Relaxed structures from a DFT study of SiHCl adsorbed on Sc/Si-terminated ScSi(010) (axes c < a < b)

They can include metastable forms and reference structures, such as a clean host or a free molecule. Learned potentials proposed many of the starting structures, and made any amorphous part.

A slab (ClHSc32Si33), relaxed in rev-vdW-DF2 with the first 32 atoms held:
67
Lattice="10.8048 0 0 -0.896 10.7675 0 0 0 25" pbc="T T F"
Sc 0.619 0.673 6
Sc 6.022 0.673 6
Sc 3.096 3.365 6
Sc 8.499 3.365 6
Sc 0.171 6.057 6
Sc 5.574 6.057 6
Sc 2.648 8.749 6
Sc 8.051 8.749 6
Si 3.321 0.673 6.562
Si 8.723 0.673 6.562
Si 0.395 3.365 6.562
Si 5.798 3.365 6.562
Si 2.873 6.057 6.562
Si 8.275 6.057 6.562
Si -0.053 8.749 6.562
Si 5.35 8.749 6.562
Si 4.559 2.019 8.182
Si 9.961 2.019 8.182
Si 1.634 4.711 8.182
Si 7.036 4.711 8.182
Si 4.111 7.403 8.182
Si 9.514 7.403 8.182
Si 1.186 10.095 8.182
Si 6.588 10.095 8.182
Sc 1.858 2.019 8.744
Sc 7.26 2.019 8.744
Sc 4.335 4.711 8.744
Sc 9.738 4.711 8.744
Sc 1.41 7.403 8.744
Sc 6.812 7.403 8.744
Sc 3.887 10.095 8.744
Sc 9.289 10.095 8.744
Sc 9.948 2.021 10.946
Sc 1.593 4.72 10.932
Sc 7.045 4.686 10.923
Sc 4.096 7.42 10.911
Sc 6.593 10.114 10.932
Sc 4.558 1.993 10.952
Sc 9.54 7.396 10.951
Sc 1.199 10.095 10.96
Si 4.29 4.674 11.441
Si 1.846 2.015 11.486
Si 7.252 2.021 11.511
Si 9.715 4.715 11.548
Si 1.418 7.403 11.54
Si 6.85 7.437 11.45
Si 3.895 10.088 11.528
Si 9.301 10.091 11.509
Si 5.585 6.039 12.824
Si 6.067 0.639 13.103
Si 3.033 3.407 13.059
Si 0.646 0.679 13.174
Si 8.444 3.35 13.188
Si 0.171 6.063 13.21
Si 8.059 8.733 13.159
Si 2.655 8.772 13.179
Sc 8.732 0.653 13.595
Sc 0.372 3.367 13.597
Sc -0.051 8.755 13.612
Sc 8.156 6.025 13.689
Sc 2.997 6.072 13.679
Sc 5.353 8.637 13.665
Sc 3.408 0.783 13.761
Sc 5.666 3.391 13.827
H 4.526 5.104 15.166
Si 5.671 6.226 15.158
Cl 4.462 1.946 15.764

A slab (ClHSc32Si33), relaxed in rev-vdW-DF2 with the first 32 atoms held:
67
Lattice="10.8048 0 0 -0.896 10.7675 0 0 0 25" pbc="T T F"
Sc 0.619 0.673 6
Sc 6.022 0.673 6
Sc 3.096 3.365 6
Sc 8.499 3.365 6
Sc 0.171 6.057 6
Sc 5.574 6.057 6
Sc 2.648 8.749 6
Sc 8.051 8.749 6
Si 3.321 0.673 6.562
Si 8.723 0.673 6.562
Si 0.395 3.365 6.562
Si 5.798 3.365 6.562
Si 2.873 6.057 6.562
Si 8.275 6.057 6.562
Si -0.053 8.749 6.562
Si 5.35 8.749 6.562
Si 4.559 2.019 8.182
Si 9.961 2.019 8.182
Si 1.634 4.711 8.182
Si 7.036 4.711 8.182
Si 4.111 7.403 8.182
Si 9.514 7.403 8.182
Si 1.186 10.095 8.182
Si 6.588 10.095 8.182
Sc 1.858 2.019 8.744
Sc 7.26 2.019 8.744
Sc 4.335 4.711 8.744
Sc 9.738 4.711 8.744
Sc 1.41 7.403 8.744
Sc 6.812 7.403 8.744
Sc 3.887 10.095 8.744
Sc 9.289 10.095 8.744
Sc 4.556 2.049 10.946
Sc 9.974 2.007 10.947
Sc 1.637 4.679 10.944
Sc 7.026 4.72 10.946
Sc 4.12 7.393 10.912
Sc 9.482 7.403 10.946
Sc 1.179 10.102 10.919
Sc 6.62 10.094 10.944
Si 1.371 7.358 11.433
Si 3.928 10.136 11.433
Si 1.873 2.006 11.549
Si 7.263 2.019 11.491
Si 4.319 4.723 11.544
Si 9.738 4.708 11.491
Si 6.799 7.417 11.544
Si 9.303 10.081 11.549
Si 2.644 8.752 12.81
Si 6.035 0.679 13.142
Si 0.166 6.043 13.142
Si 0.634 0.66 13.19
Si 3.097 3.373 13.209
Si 8.501 3.363 13.156
Si 5.568 6.062 13.176
Si 8.042 8.748 13.209
Sc 8.722 0.678 13.599
Sc 0.39 3.365 13.599
Sc 5.806 3.361 13.597
Sc 8.279 6.048 13.597
Sc 3.359 0.535 13.699
Sc 2.855 6.213 13.694
Sc 0.086 8.722 13.699
Sc 5.192 8.752 13.695
H 3.681 7.794 15.073
Si 2.476 8.902 15.257
Cl 2.634 8.767 17.446
